Relaxed structures from a DFT study of these cases:
- MoCl5 adsorbed on a full inhibitor layer of butylphosphonic acid (bound by BuPO3H2 + OH* → PC4H10O3* + H2O; 4.5 per nm²) on hydroxylated monoclinic ZrO2(-111), with 4.5 bridging OH per nm²
- the reaction [C4H10O3P]H* + MoCl5 → [C4H10O3P]MoCl4* + HCl at a full inhibitor layer of butylphosphonic acid (bound by BuPO3H2 + OH* → PC4H10O3* + H2O; 4.5 per nm²) on hydroxylated monoclinic ZrO2(-111), with 4.5 bridging OH per nm²
- the reaction MoCl5 → MoCl4* + Cl* at a full inhibitor layer of butylphosphonic acid (bound by BuPO3H2 + OH* → PC4H10O3* + H2O; 4.5 per nm²) on hydroxylated monoclinic ZrO2(-111), with 4.5 bridging OH per nm²
- the reaction O-H* + MoCl5 → O-MoCl4* + HCl at a full inhibitor layer of butylphosphonic acid (bound by BuPO3H2 + OH* → PC4H10O3* + H2O; 4.5 per nm²) on hydroxylated monoclinic ZrO2(-111), with 4.5 bridging OH per nm²
- MoCl5 adsorbed on a full inhibitor layer of butylphosphonic acid (bound by BuPO3H2 + OH* → PC4H10O3* + H2O; 4.5 per nm²), less one molecule per cell, on hydroxylated monoclinic ZrO2(-111), with 4.5 bridging OH per nm²
- the reaction [C4H10O3P]H* + MoCl5 → [C4H10O3P]MoCl4* + HCl at a full inhibitor layer of butylphosphonic acid (bound by BuPO3H2 + OH* → PC4H10O3* + H2O; 4.5 per nm²), less one molecule per cell, on hydroxylated monoclinic ZrO2(-111), with 4.5 bridging OH per nm²
- the reaction O-H* + MoCl5 → O-MoCl4* + HCl at a full inhibitor layer of butylphosphonic acid (bound by BuPO3H2 + OH* → PC4H10O3* + H2O; 4.5 per nm²), less one molecule per cell, on hydroxylated monoclinic ZrO2(-111), with 4.5 bridging OH per nm²
- the reaction MoCl5 → MoCl4* + Cl* at a full inhibitor layer of butylphosphonic acid (bound by BuPO3H2 + OH* → PC4H10O3* + H2O; 4.5 per nm²), less one molecule per cell, on hydroxylated monoclinic ZrO2(-111), with 4.5 bridging OH per nm²

They can include metastable forms and reference structures, such as a clean host or a free molecule. Learned potentials proposed many of the starting structures, and made any amorphous part.

A slab (C24H66O90P6Zr36), relaxed in r2SCAN+rVV10 with the first 45 atoms held:
222
Lattice="11.9703 0 0 -4.9808 11.1149 0 0 0 32.5" pbc="T T F"
H 0.136 2.003 6.001
H 6.455 5.707 6.001
H 0.808 9.414 6
H 7.439 2.711 6.131
H 1.79 6.416 6.131
H -3.862 10.115 6.135
O -0.314 2.757 6.399
O 6.005 6.461 6.4
O 0.357 10.167 6.4
O 7.946 3.331 6.665
O 2.297 7.037 6.664
O -3.355 10.739 6.665
O 10.665 0.424 7.316
O 5.014 4.129 7.315
O -0.636 7.834 7.316
O 4.149 0.677 7.63
O 8.146 0.699 7.563
Zr 9.684 2.355 7.648
O -1.501 4.382 7.631
O 2.496 4.404 7.561
Zr 4.033 6.059 7.648
O -3.155 8.109 7.562
O 4.819 8.087 7.63
Zr -1.617 9.764 7.648
Zr 3.741 2.632 8.046
Zr -1.91 6.337 8.046
Zr 4.411 10.042 8.046
Zr 6.226 0.108 8.101
Zr 0.575 3.813 8.1
Zr 6.894 7.518 8.101
O 1.751 2.014 8.175
O 8.07 5.719 8.178
O 2.42 9.424 8.178
Zr 0.501 0.4 8.405
Zr 6.821 4.106 8.405
Zr 1.17 7.811 8.405
O 5.89 2.14 8.743
O 0.24 5.845 8.743
O 6.559 9.55 8.743
O -0.659 2.231 9.026
O 5.661 5.936 9.027
O 0.01 9.641 9.027
O 8.57 3.07 9.241
O 2.919 6.775 9.241
O -2.731 10.48 9.241
O 3.811 3.043 9.979
O -1.843 6.722 9.991
O 4.465 10.436 9.98
O 6.675 0.196 10.319
O 1.029 3.917 10.32
O 7.353 7.595 10.317
O 0.237 0.308 10.539
O 6.571 4.021 10.545
O 0.909 7.726 10.535
Zr 5.553 2.049 10.878
Zr -0.11 5.755 10.893
Zr 6.207 9.448 10.867
O 4.247 0.473 11.043
O -1.405 4.162 11.041
O 4.913 7.866 11.01
Zr -0.262 2.34 11.147
Zr 6.069 6.041 11.134
Zr 0.388 9.753 11.144
Zr 2.972 7.26 11.242
Zr -2.684 10.959 11.232
Zr 8.626 3.527 11.266
O 9.765 1.718 11.437
O 4.107 5.466 11.436
O -1.552 9.151 11.415
Zr 8.433 0.157 11.59
Zr 2.799 3.886 11.575
Zr -2.835 7.554 11.601
O 1.82 1.882 11.801
O 8.142 5.565 11.864
O 2.42 9.283 11.855
O 7.31 1.985 12.115
O 1.676 5.72 12.107
O -3.979 9.383 12.07
O 4.528 2.953 12.443
O 5.111 10.215 12.448
O -1.106 6.616 12.494
O -0.143 2.854 13.169
O 6.169 6.526 13.158
O 0.419 10.17 13.226
O 8.951 3.648 13.437
O -2.323 11.093 13.416
O 3.335 7.469 13.476
O 8.091 0.019 13.703
O 2.472 3.765 13.703
O -3.184 7.501 13.712
O 0.153 0.193 13.791
Zr 1.535 1.752 13.914
Zr 7.913 5.439 13.979
Zr 2.13 9.187 13.959
O 6.536 3.906 14.201
O 0.886 7.588 14.167
Zr -3.654 9.524 14.236
Zr 2.032 5.774 14.329
Zr 7.647 2.066 14.409
Zr 4.573 3.359 14.446
Zr 5.245 10.835 14.421
O 5.683 1.471 14.483
Zr -1.102 7.086 14.561
Zr 5.06 7.285 14.647
Zr -1.301 3.602 14.69
O 0.18 5.082 14.701
O 6.424 8.934 14.657
O 9.729 1.671 14.768
Zr -0.7 11.013 14.754
O 4.102 5.409 14.861
O -2.305 5.468 15.031
O -1.63 9.11 14.983
O 3.264 1.769 15.113
O 3.911 9.175 15.293
O 0.475 1.987 15.747
O 6.926 6.35 15.661
O 1.227 9.832 15.809
O -3.502 10.8 16.061
O 8.149 3.44 16.24
O 7.457 0.822 16.33
H 2.784 2.408 16.335
H 3.951 9.134 16.259
O 1.985 6.364 16.427
O 6.005 11.109 16.468
P 0.382 0.659 16.583
O -0.497 6.965 16.667
O 5.054 3.536 16.802
P 1.387 10.985 16.828
O 4.917 0.379 16.916
O -1.406 3.471 16.86
O 5.144 7.408 16.893
P 6.486 6.72 17.085
O 2.632 3.016 17.16
P 0.733 6.338 17.309
H 8.441 1.291 17.368
P 9.135 3.269 17.388
H -0.248 4.338 17.395
H 5.966 4.651 17.401
H 7.643 8.729 17.383
H -3.27 7.335 17.576
O 0.471 4.881 17.826
P 3.986 3.276 17.862
O 6.384 5.421 17.926
C 7.722 7.744 17.859
H 3.988 10.335 17.903
O 8.972 1.848 18.026
H 4.587 1.289 18.139
C 0.743 1.109 18.291
H 0.736 2.2 18.313
H 3.769 5.53 18.362
H 3.194 8.83 18.367
H 1.779 0.811 18.483
H 9.214 5.357 18.511
C 1.914 10.572 18.487
C 3.28 9.894 18.613
H 0.947 8.231 18.687
O 4.38 2.057 18.767
C 8.945 4.339 18.808
C 1.04 7.164 18.881
H 6.932 0.444 18.97
C 3.685 4.627 18.979
H 1.119 10.025 18.993
H 7.891 4.346 19.08
H 10.769 0.937 19.164
H 2.066 6.972 19.201
H 2.629 4.54 19.255
H 6.738 10.596 19.328
C -0.193 0.573 19.365
C 7.599 7.862 19.376
H -0.97 6.741 19.457
H -3.262 9.7 19.528
H 6.628 8.301 19.634
H -2.293 8.265 19.72
H -1.123 3.934 19.768
H 7.612 6.863 19.826
C 0.014 6.727 19.934
C 9.78 3.875 20.004
H 5.604 4.421 19.986
H 4.921 6.807 19.991
C -3.258 8.705 19.983
H 4.833 9.546 20.043
C 3.875 10.073 20.007
H 9.085 0.018 20.139
H 9.56 2.825 20.213
C 4.577 4.71 20.221
H 0.197 5.681 20.193
C 0.269 1.026 20.748
H 0.411 2.114 20.73
C 4.572 6.127 20.777
H 1.258 0.602 20.955
H 4.22 4.002 20.973
H -2.289 5.762 21.031
H 3.537 6.417 20.985
H 0.206 8.615 20.975
H 2.707 8.554 21.004
C 2.992 9.596 21.145
C 9.472 4.708 21.243
C -0.02 7.57 21.213
H 2.076 10.184 21.225
H 8.397 4.648 21.451
C -3.398 8.815 21.494
H -1.038 7.571 21.608
H 10.311 1.159 21.731
H 6.454 6.027 21.845
H 7.614 9.262 21.763
C 11.275 0.666 21.87
H -2.609 9.429 21.932
H 6.101 10.707 21.905
C 5.412 6.299 22.031
H 1.928 6.929 21.965
H -3.358 7.828 21.965
H 3.512 9.672 22.103
H -0.644 4.219 22.252
C 0.904 7.063 22.314
H 5.399 7.334 22.382
C -1.715 4.256 22.467
H 0.56 6.096 22.685
H -0.305 0.968 22.844
H 9.952 3.254 22.777
H 5.045 5.666 22.843
H 0.935 7.754 23.159
H -1.864 4.928 23.314

A slab (C24Cl5H66MoO90P6Zr36, net moment 1 μB), relaxed in r2SCAN+rVV10 with the first 45 atoms held:
228
Lattice="11.9703 0 0 -4.9808 11.1149 0 0 0 32.5" pbc="T T F"
H 0.136 2.003 6.001
H 6.455 5.707 6.001
H 0.808 9.414 6
H 7.439 2.711 6.131
H 1.79 6.416 6.131
H -3.862 10.115 6.135
O -0.314 2.757 6.399
O 6.005 6.461 6.4
O 0.357 10.167 6.4
O 7.946 3.331 6.665
O 2.297 7.037 6.664
O -3.355 10.739 6.665
O 10.665 0.424 7.316
O 5.014 4.129 7.315
O -0.636 7.834 7.316
O 4.149 0.677 7.63
O 8.146 0.699 7.563
Zr 9.684 2.355 7.648
O -1.501 4.382 7.631
O 2.496 4.404 7.561
Zr 4.033 6.059 7.648
O -3.155 8.109 7.562
O 4.819 8.087 7.63
Zr -1.617 9.764 7.648
Zr 3.741 2.632 8.046
Zr -1.91 6.337 8.046
Zr 4.411 10.042 8.046
Zr 6.226 0.108 8.101
Zr 0.575 3.813 8.1
Zr 6.894 7.518 8.101
O 1.751 2.014 8.175
O 8.07 5.719 8.178
O 2.42 9.424 8.178
Zr 0.501 0.4 8.405
Zr 6.821 4.106 8.405
Zr 1.17 7.811 8.405
O 5.89 2.14 8.743
O 0.24 5.845 8.743
O 6.559 9.55 8.743
O -0.659 2.231 9.026
O 5.661 5.936 9.027
O 0.01 9.641 9.027
O 8.57 3.07 9.241
O 2.919 6.775 9.241
O -2.731 10.48 9.241
O 3.806 3.033 9.983
O -1.844 6.716 9.987
O 4.464 10.436 9.979
O 6.673 0.189 10.315
O 1.027 3.911 10.319
O 7.349 7.596 10.316
O 0.241 0.313 10.537
O 6.564 4.018 10.542
O 0.91 7.722 10.538
Zr 5.559 2.043 10.877
Zr -0.109 5.752 10.889
Zr 6.208 9.45 10.86
O 4.915 7.865 11.025
O 4.25 0.475 11.056
Zr -0.255 2.334 11.15
O -1.402 4.156 11.069
Zr 6.06 6.04 11.134
Zr 2.973 7.253 11.247
Zr 0.392 9.748 11.151
Zr -2.68 10.967 11.239
Zr 8.618 3.515 11.261
O 9.769 1.715 11.433
O 4.099 5.461 11.422
O -1.555 9.155 11.417
Zr 8.428 0.16 11.592
Zr 2.793 3.88 11.577
Zr -2.84 7.56 11.586
O 1.825 1.88 11.818
O 8.128 5.561 11.85
O 2.438 9.274 11.854
O 7.306 1.977 12.099
O 1.676 5.711 12.11
O -3.979 9.398 12.062
O 4.543 2.982 12.45
O 5.127 10.235 12.437
O -1.117 6.613 12.475
O -0.124 2.832 13.184
O 6.125 6.466 13.179
O 0.425 10.154 13.209
O 8.907 3.627 13.427
O 2.655 0.005 13.454
O 3.351 7.438 13.504
O 8.102 0.008 13.708
O 2.478 3.758 13.708
O -3.207 7.494 13.682
O 0.166 0.188 13.844
Zr 1.55 1.761 13.962
Zr 7.89 5.425 13.956
Zr 2.131 9.174 13.958
O 0.878 7.577 14.133
Zr -3.655 9.505 14.231
O 6.545 3.88 14.328
Zr 2.03 5.776 14.337
O 5.66 1.462 14.416
Zr 4.573 3.326 14.44
Zr 5.244 10.814 14.401
Zr 7.644 2.035 14.486
Zr -1.113 7.09 14.526
Zr -1.332 3.631 14.617
O 6.404 8.91 14.631
O 0.178 5.084 14.676
Zr 5.068 7.254 14.708
O 9.765 1.661 14.756
Zr -0.677 11.003 14.778
O -1.631 9.089 14.943
O 4.087 5.37 14.964
O -2.324 5.471 14.983
O 3.268 1.794 15.208
O 3.911 9.143 15.318
O 6.969 6.336 15.651
O 1.211 9.846 15.747
O 0.604 1.864 15.866
O -3.554 10.597 16.133
O 7.408 0.854 16.302
O 8.26 3.352 16.301
H 3.903 9.177 16.284
O 1.928 6.464 16.421
O 5.964 11.104 16.493
P 0.411 0.533 16.636
H 2.998 2.219 16.553
O -0.579 6.941 16.636
O -1.274 3.497 16.737
P 1.355 11.011 16.784
O 4.883 0.38 16.857
O 5.257 7.363 16.962
O 5.193 3.405 17.085
P 6.604 6.663 17.106
H 9.858 1.047 17.276
H -0.175 4.313 17.309
P 0.669 6.372 17.291
P 9.33 3.143 17.354
O 2.824 2.679 17.5
H 6.107 4.557 17.483
H -3.131 7.213 17.461
H 7.828 8.648 17.46
O 0.503 4.891 17.775
O 9.429 1.682 17.912
O 6.569 5.354 17.935
H 3.874 5.717 17.871
C 7.901 7.628 17.853
H 3.939 10.311 17.875
P 4.058 3.384 18.082
C 0.705 0.846 18.38
H 3.209 8.799 18.383
C 1.852 10.487 18.403
H 1.775 0.686 18.541
H 0.526 1.914 18.536
H 9.446 5.15 18.552
C 3.233 9.873 18.587
C 3.654 5.024 18.689
C 9.17 4.129 18.838
H 2.575 5.04 18.832
H 0.353 8.161 18.784
H 1.067 9.86 18.817
C 0.89 7.216 18.879
H 6.792 0.314 18.955
H 1.946 7.451 19.002
H 8.123 4.156 19.132
H 6.924 10.066 19.098
H 10.784 0.284 19.18
C 11.825 0.016 19.334
O 4.469 2.621 19.45
C 7.928 7.615 19.381
H 5.057 7.379 19.532
H -1.928 7.947 19.482
H -2.88 9.404 19.579
H 7.944 6.582 19.743
H 6.205 2.413 19.81
H -0.875 3.77 19.758
H 7.013 8.062 19.783
C -2.837 8.367 19.926
H 9.032 0.107 20.001
C 10.037 3.608 19.988
H 5.396 4.98 20.003
C 4.382 5.387 19.986
H -0.711 6.323 20.018
C 3.784 10.164 19.984
H 9.902 2.527 20.075
H 0.783 5.438 20.096
C 0.372 6.448 20.1
H 4.713 9.61 20.113
H 3.459 7.305 20.21
C 4.456 6.869 20.288
Cl -0.81 11.048 20.416
Cl 7.233 2.094 20.553
C 0.254 0.276 20.779
Cl 1.875 3.173 20.762
H 3.85 4.923 20.816
H 1.309 0.009 20.9
H 0.194 1.349 20.965
H 1.904 10.408 21.053
Mo 3.711 1.985 21.176
C 2.86 9.894 21.158
C 9.687 4.254 21.324
H -1.925 5.285 21.338
H 2.655 8.836 21.283
H 8.598 4.308 21.423
C 0.739 7.125 21.415
H 0.391 8.164 21.411
C -2.769 8.311 21.445
H 1.83 7.172 21.469
C 5.001 7.1 21.69
H 6.378 9.613 21.681
H 6.03 6.738 21.778
H -2.758 7.275 21.791
H -1.877 8.804 21.836
H -3.635 8.795 21.897
C 6.433 10.687 21.855
H 5.413 11.069 21.898
H 4.987 8.153 21.968
H 3.312 10.249 22.088
H -0.628 3.345 22.401
H 4.399 6.56 22.428
Cl 4.972 3.209 22.526
C 10.261 3.478 22.5
H 9.816 2.48 22.553
H 0.568 5.369 22.675
H -0.843 6.424 22.74
C 0.244 6.413 22.664
H 6.889 10.845 22.835
Cl 2.734 1.013 23.028
H 10.075 3.98 23.451
H 0.641 6.891 23.562

A slab (C24Cl4H65MoO90P6Zr36, net moment 1 μB), relaxed in r2SCAN+rVV10 with the first 45 atoms held:
226
Lattice="11.9703 0 0 -4.9808 11.1149 0 0 0 32.5" pbc="T T F"
H 0.136 2.003 6.001
H 6.455 5.707 6.001
H 0.808 9.414 6
H 7.439 2.711 6.131
H 1.79 6.416 6.131
H -3.862 10.115 6.135
O -0.314 2.757 6.399
O 6.005 6.461 6.4
O 0.357 10.167 6.4
O 7.946 3.331 6.665
O 2.297 7.037 6.664
O -3.355 10.739 6.665
O 10.665 0.424 7.316
O 5.014 4.129 7.315
O -0.636 7.834 7.316
O 4.149 0.677 7.63
O 8.146 0.699 7.563
Zr 9.684 2.355 7.648
O -1.501 4.382 7.631
O 2.496 4.404 7.561
Zr 4.033 6.059 7.648
O -3.155 8.109 7.562
O 4.819 8.087 7.63
Zr -1.617 9.764 7.648
Zr 3.741 2.632 8.046
Zr -1.91 6.337 8.046
Zr 4.411 10.042 8.046
Zr 6.226 0.108 8.101
Zr 0.575 3.813 8.1
Zr 6.894 7.518 8.101
O 1.751 2.014 8.175
O 8.07 5.719 8.178
O 2.42 9.424 8.178
Zr 0.501 0.4 8.405
Zr 6.821 4.106 8.405
Zr 1.17 7.811 8.405
O 5.89 2.14 8.743
O 0.24 5.845 8.743
O 6.559 9.55 8.743
O -0.659 2.231 9.026
O 5.661 5.936 9.027
O 0.01 9.641 9.027
O 8.57 3.07 9.241
O 2.919 6.775 9.241
O -2.731 10.48 9.241
O 3.802 3.034 9.984
O -1.842 6.721 9.989
O 4.468 10.437 9.976
O 6.67 0.193 10.315
O 1.028 3.911 10.321
O 7.354 7.601 10.318
O 0.241 0.312 10.538
O 6.567 4.021 10.544
O 0.907 7.718 10.537
Zr 5.55 2.051 10.885
Zr -0.109 5.75 10.891
Zr 6.212 9.449 10.862
O 4.914 7.867 11.01
O 4.249 0.473 11.06
Zr -0.261 2.34 11.146
O -1.405 4.159 11.054
Zr 6.064 6.043 11.132
Zr 0.394 9.747 11.14
Zr 2.975 7.252 11.242
Zr -2.681 10.965 11.241
Zr 8.62 3.521 11.264
O 9.765 1.717 11.432
O 4.104 5.462 11.425
O -1.552 9.157 11.42
Zr 8.429 0.158 11.58
Zr 2.801 3.876 11.588
Zr -2.835 7.562 11.595
O 1.812 1.88 11.821
O 2.432 9.274 11.839
O 8.136 5.567 11.851
O 7.307 1.982 12.101
O 1.679 5.703 12.113
O -3.976 9.4 12.075
O 5.121 10.224 12.434
O 4.532 2.977 12.454
O -1.115 6.61 12.485
O -0.148 2.838 13.183
O 6.149 6.51 13.16
O 0.428 10.14 13.214
O 8.922 3.64 13.431
O 2.661 0.015 13.464
O 3.345 7.45 13.481
O 8.095 0.003 13.682
O 2.478 3.739 13.734
O -3.19 7.507 13.695
O 0.155 0.191 13.822
Zr 1.499 1.761 13.945
Zr 7.898 5.443 13.956
Zr 2.141 9.162 13.95
O 0.882 7.568 14.14
O 6.532 3.91 14.271
Zr 2.028 5.769 14.334
Zr -3.659 9.52 14.25
O 5.64 1.476 14.407
Zr 7.631 2.037 14.437
Zr 5.229 10.823 14.398
Zr 4.585 3.36 14.475
Zr -1.108 7.074 14.548
O 6.408 8.94 14.645
O 9.755 1.663 14.743
Zr -1.337 3.623 14.673
O 0.169 5.074 14.676
Zr 5.069 7.278 14.678
Zr -0.657 10.957 14.767
O 4.103 5.397 14.887
O -2.328 5.467 15.006
O -1.634 9.093 14.98
O 3.232 1.75 15.241
O 3.914 9.154 15.297
O 6.984 6.412 15.633
O 0.512 1.929 15.827
O 1.234 9.784 15.77
O -3.58 10.687 16.142
O 7.456 0.797 16.216
H 3.04 1.966 16.241
O 8.182 3.308 16.249
H 3.905 9.156 16.264
O 1.965 6.402 16.413
O 10.914 0.014 16.491
P 0.363 0.605 16.643
O -0.534 6.914 16.644
O 4.941 0.378 16.811
O -1.401 3.548 16.83
O 5.04 3.451 16.831
P 1.406 10.989 16.756
O 5.169 7.318 16.915
P 6.518 6.629 17.083
H 9.807 1.021 17.259
H 5.961 4.508 17.286
P 0.713 6.333 17.298
P 9.196 3.102 17.362
H -0.217 4.325 17.397
O 2.832 2.507 17.571
H 7.683 8.605 17.623
H 8.703 7.175 17.737
O 0.534 4.855 17.788
O 6.467 5.262 17.79
O 9.336 1.635 17.887
H 4.029 10.259 17.866
P 4.077 3.205 18.004
C 7.714 7.576 18.001
H 3.729 5.53 18.155
C 0.628 0.998 18.375
H 3.2 8.785 18.357
C 1.951 10.553 18.398
H 1.694 0.868 18.545
H 0.454 2.074 18.466
C 3.294 9.855 18.568
H 8.913 5.032 18.68
H 0.611 8.214 18.694
H 6.987 0.426 18.876
C 8.807 3.961 18.876
C 3.714 4.729 18.905
C 0.957 7.193 18.862
H 1.164 9.999 18.901
O 4.848 2.325 19.122
H 7.75 3.786 19.088
H 2.024 7.237 19.089
H 2.671 4.611 19.215
H 6.864 10.272 19.246
H 10.721 0.495 19.251
C 11.765 0.239 19.397
C 7.495 7.525 19.516
Cl -1.195 10.705 19.469
H -0.828 6.325 19.737
H 5.635 5.154 19.816
H 7.446 6.482 19.845
H 6.525 7.972 19.766
H -1.247 3.678 19.858
H -3.33 9.28 19.935
C 0.197 6.567 20.039
H -2.404 7.8 19.977
C 3.84 10.099 19.974
H 8.988 0.061 20.062
C 9.657 3.528 20.068
C 4.59 5.082 20.109
H 4.296 7.207 20.056
H 4.821 9.627 20.059
H 9.519 2.456 20.238
H 0.662 5.608 20.293
C -3.365 8.24 20.268
Mo 4.565 1.26 20.693
C 0.213 0.608 20.819
C 4.159 6.383 20.767
H 0.296 1.7 20.874
H 4.537 4.295 20.859
H 1.218 0.22 21.016
H 3.084 6.337 20.984
H -0.409 8.374 21.047
C 2.969 9.647 21.128
H 1.95 10.033 21.067
H 9.519 5.354 21.179
H 2.912 8.563 21.172
Cl 6.649 1.868 21.337
C 9.266 4.299 21.322
C 0.192 7.482 21.26
H 8.177 4.264 21.44
H 1.204 7.847 21.424
Cl 2.903 2.514 21.484
H 10.262 0.622 21.83
C -3.522 8.197 21.78
C 11.237 0.139 21.916
H 6.005 6.642 21.871
H 6.088 10.176 21.874
C 4.929 6.651 22.052
H 8.435 7.168 22.149
H 7.514 8.667 22.092
H 3.381 9.996 22.078
H -2.703 8.723 22.277
H -0.948 3.733 22.462
H -1.316 6.474 22.466
C -0.288 6.824 22.544
H 4.671 7.617 22.491
C 9.935 3.755 22.575
Cl -0.531 11.047 22.607
H 9.604 2.733 22.774
H 4.716 5.879 22.797
H 0.337 5.964 22.797
H 11.64 0.375 22.903
H -0.242 7.528 23.378
H 9.704 4.358 23.454

A slab (C24Cl5H66MoO90P6Zr36, net moment 1 μB), relaxed in r2SCAN+rVV10 with the first 45 atoms held:
228
Lattice="11.9703 0 0 -4.9808 11.1149 0 0 0 32.5" pbc="T T F"
H 0.136 2.003 6.001
H 6.455 5.707 6.001
H 0.808 9.414 6
H 7.439 2.711 6.131
H 1.79 6.416 6.131
H -3.862 10.115 6.135
O -0.314 2.757 6.399
O 6.005 6.461 6.4
O 0.357 10.167 6.4
O 7.946 3.331 6.665
O 2.297 7.037 6.664
O -3.355 10.739 6.665
O 10.665 0.424 7.316
O 5.014 4.129 7.315
O -0.636 7.834 7.316
O 4.149 0.677 7.63
O 8.146 0.699 7.563
Zr 9.684 2.355 7.648
O -1.501 4.382 7.631
O 2.496 4.404 7.561
Zr 4.033 6.059 7.648
O -3.155 8.109 7.562
O 4.819 8.087 7.63
Zr -1.617 9.764 7.648
Zr 3.741 2.632 8.046
Zr -1.91 6.337 8.046
Zr 4.411 10.042 8.046
Zr 6.226 0.108 8.101
Zr 0.575 3.813 8.1
Zr 6.894 7.518 8.101
O 1.751 2.014 8.175
O 8.07 5.719 8.178
O 2.42 9.424 8.178
Zr 0.501 0.4 8.405
Zr 6.821 4.106 8.405
Zr 1.17 7.811 8.405
O 5.89 2.14 8.743
O 0.24 5.845 8.743
O 6.559 9.55 8.743
O -0.659 2.231 9.026
O 5.661 5.936 9.027
O 0.01 9.641 9.027
O 8.57 3.07 9.241
O 2.919 6.775 9.241
O -2.731 10.48 9.241
O 3.808 3.038 9.986
O -1.842 6.724 9.989
O 4.47 10.44 9.976
O 6.673 0.203 10.321
O 1.031 3.911 10.324
O 7.354 7.598 10.316
O 0.24 0.314 10.54
O 6.569 4.019 10.544
O 0.907 7.722 10.537
Zr 5.543 2.054 10.884
Zr -0.107 5.754 10.892
Zr 6.211 9.447 10.866
O 4.243 0.476 11.039
O -1.4 4.159 11.041
O 4.912 7.866 11.003
Zr 6.066 6.04 11.132
Zr 0.386 9.754 11.141
Zr -0.254 2.339 11.161
Zr 2.975 7.252 11.239
Zr -2.688 10.97 11.24
Zr 8.633 3.532 11.253
O 9.766 1.719 11.442
O 4.107 5.459 11.433
O -1.553 9.158 11.42
Zr 8.437 0.153 11.579
Zr 2.801 3.875 11.591
Zr -2.834 7.562 11.595
O 1.815 1.887 11.83
O 8.142 5.566 11.849
O 2.429 9.278 11.838
O 7.313 1.991 12.114
O 1.677 5.71 12.108
O -3.979 9.393 12.071
O 5.111 10.215 12.438
O 4.527 2.946 12.467
O -1.118 6.604 12.486
O 6.162 6.526 13.148
O -0.151 2.85 13.194
O 0.43 10.184 13.206
O 8.955 3.65 13.428
O -2.33 11.112 13.43
O 3.336 7.455 13.471
O 8.09 0.019 13.69
O 2.473 3.764 13.725
O -3.184 7.501 13.705
O 0.149 0.211 13.801
Zr 2.133 9.175 13.933
Zr 1.545 1.764 13.973
Zr 7.91 5.447 13.958
O 0.87 7.59 14.127
O 6.536 3.916 14.201
Zr -3.656 9.533 14.241
Zr 7.646 2.08 14.335
Zr 2.028 5.782 14.324
Zr 5.246 10.837 14.413
O 5.706 1.473 14.489
Zr 4.566 3.351 14.493
Zr -1.113 7.081 14.551
O 6.417 8.941 14.634
Zr -1.306 3.597 14.702
O 0.172 5.085 14.687
Zr 5.067 7.284 14.655
Zr -0.695 11.02 14.749
O 9.695 1.678 14.785
O 4.098 5.406 14.893
O -2.319 5.447 15.035
O -1.629 9.11 14.966
O 3.28 1.777 15.163
O 3.906 9.169 15.28
O 6.953 6.373 15.624
O 0.475 1.99 15.808
O 1.214 9.802 15.759
O -3.526 10.792 16.063
H 3.934 9.14 16.247
O 7.431 0.742 16.34
O 8.078 3.389 16.295
O 1.96 6.447 16.394
O 5.975 11.104 16.445
P 0.358 0.639 16.613
H 3.083 2.07 16.745
O -0.547 6.916 16.652
P 1.286 10.882 16.846
O 4.881 0.357 16.869
O -1.474 3.415 16.905
O 5.105 3.491 16.85
O 5.197 7.416 16.877
H 8.039 1.081 17.068
P 6.542 6.728 17.064
P 0.709 6.315 17.271
P 9.072 3.291 17.428
H -0.252 4.302 17.376
H 6.039 4.643 17.35
H 7.726 8.726 17.383
H -3.206 7.312 17.509
O 0.564 4.794 17.645
O 2.979 2.468 17.667
C 7.8 7.729 17.832
O 6.467 5.41 17.872
H 3.716 5.604 17.929
H 3.961 10.226 17.882
O 8.895 1.811 18.082
P 4.214 3.309 18.08
C 0.654 0.995 18.35
H 3.18 8.699 18.298
H 0.635 2.083 18.447
C 1.859 10.403 18.437
H 1.683 0.7 18.568
H 9.093 5.347 18.593
C 3.237 9.759 18.563
C 3.649 4.88 18.747
H 0.634 8.117 18.77
H 8.389 1.836 18.929
C 8.892 4.312 18.879
C 0.942 7.079 18.882
H 1.08 9.813 18.909
H 6.812 0.234 18.991
H 2.587 4.735 18.959
H 10.645 0.69 19.109
H 2.002 7.064 19.136
H 7.853 4.262 19.205
H 6.676 10.39 19.246
C 11.656 0.365 19.346
O 4.995 2.64 19.26
H 5.093 7.254 19.392
C 7.733 7.813 19.357
H -3.081 9.609 19.502
H -0.939 6.387 19.628
H -2.128 8.156 19.621
H -1.108 4.038 19.748
H 6.798 8.291 19.659
H 7.709 6.807 19.788
C -3.076 8.605 19.936
C 9.818 3.867 20.019
H 5.413 4.9 20.015
C 4.407 5.318 20.005
C 0.098 6.417 19.975
C 3.777 9.952 19.98
Cl -0.873 11.056 20.036
H 0.415 5.377 20.086
H 4.707 9.391 20.073
H 4.056 10.999 20.086
H 9.727 2.794 20.202
C 4.535 6.808 20.217
H 3.553 7.277 20.183
C 0.065 0.768 20.768
Cl 7.272 1.795 20.764
H 0.13 1.86 20.808
H 3.902 4.897 20.872
H 1.078 0.408 20.975
Mo 4.89 1.875 21.097
H 2.514 8.566 21.092
C 2.827 9.606 21.114
H 1.926 10.219 21.092
Cl 2.735 2.662 21.228
H -2.379 5.674 21.162
H 0.253 8.193 21.206
C 9.467 4.597 21.309
C 0.179 7.109 21.34
H 8.405 4.434 21.525
C -3.143 8.694 21.453
H 2.275 6.587 21.648
H 6.163 6.607 21.636
C 5.191 7.102 21.559
H 5.345 8.169 21.722
H 10.099 0.743 21.77
H -4.069 9.177 21.774
H 5.98 10.325 21.848
C 11.092 0.294 21.864
H -0.755 6.943 21.882
H -3.123 7.7 21.91
H -2.308 9.269 21.855
H 3.308 9.785 22.078
C 1.33 6.586 22.193
H -0.595 4.206 22.269
H 4.575 6.727 22.38
Cl 5.452 3.602 22.549
C -1.663 4.118 22.483
H 1.147 5.554 22.498
H 10.099 3.068 22.699
H 11.482 0.565 22.847
Cl 5.012 0.474 22.909
H 1.467 7.184 23.095
H -1.87 4.693 23.387
